Relaxed structures: CrNi3Te4

One point defect at a time was put into CrNi3Te4: Cr vacancy; Cr-on-Te antisite; B interstitial. The perfect cell has 32 atoms. Its lattice was held, and the atoms relaxed.

CrNi3Te4 (P-43m), spin-polarized, relaxed in PBEsol:
{"group": "P-43m", "cell": {"a": 5.586}, "sites": [["Cr", "1b", 0.5, 0.5, 0.5], ["Ni", "3c", 0, 0.5, 0.5], ["Te", "4e", 0.2394, 0.2394, 0.7606]]}

A neutral Cr vacancy in CrNi3Te4 (P-43m), 32-atom cell, spin-polarized, relaxed in PBEsol:
{"group": "I-43m", "cell": {"a": 11.171}, "sites": [["Cr", "6b", 0, 0, 0.5], ["Ni", "12d", 0, 0.25, 0.5], ["Ni", "12e", 0, 0, 0.2596], ["Te", "8c", 0.1111, 0.1111, 0.1111], ["Te", "24g", 0.1289, 0.3676, 0.3676]]}

A neutral Cr-on-Te antisite in CrNi3Te4 (P-43m), 32-atom cell, spin-polarized, relaxed in PBEsol:
{"group": "R3m", "cell": {"a": 15.799, "c": 9.675}, "sites": [["Cr", "3a", 0, 0, 0.1746], ["Cr", "3a", 0, 0, 0.4718], ["Cr", "9b", 0.0029, 0.5015, 0.5049], ["Ni", "9b", 0.0823, 0.1647, 0.6755], ["Ni", "9b", 0.1527, 0.0763, 0.3255], ["Ni", "18c", 0.0002, 0.2511, 0.0037], ["Te", "9b", 0.0023, 0.5011, 0.2436], ["Te", "9b", 0.0777, 0.1555, 0.9318], ["Te", "9b", 0.1694, 0.0847, 0.5808], ["Te", "18c", 0.0066, 0.2502, 0.2575]]}

A neutral B interstitial in CrNi3Te4 (P-43m), 32-atom cell, spin-polarized, relaxed in PBEsol:
{"group": "R3m", "cell": {"a": 15.799, "c": 9.675}, "sites": [["B", "3a", 0, 0, 0.7177], ["Cr", "3a", 0, 0, 0.4995], ["Cr", "9b", 0.0067, 0.5034, 0.5053], ["Ni", "9b", 0.0727, 0.1454, 0.6849], ["Ni", "9b", 0.1669, 0.0835, 0.3283], ["Ni", "18c", 0.0861, 0.4141, 0.6636], ["Te", "3a", 0, 0, 0.2391], ["Te", "9b", 0.0161, 0.5081, 0.2489], ["Te", "9b", 0.0782, 0.1565, 0.9359], ["Te", "9b", 0.1797, 0.0899, 0.5788], ["Te", "18c", 0.0037, 0.2541, 0.25]]}
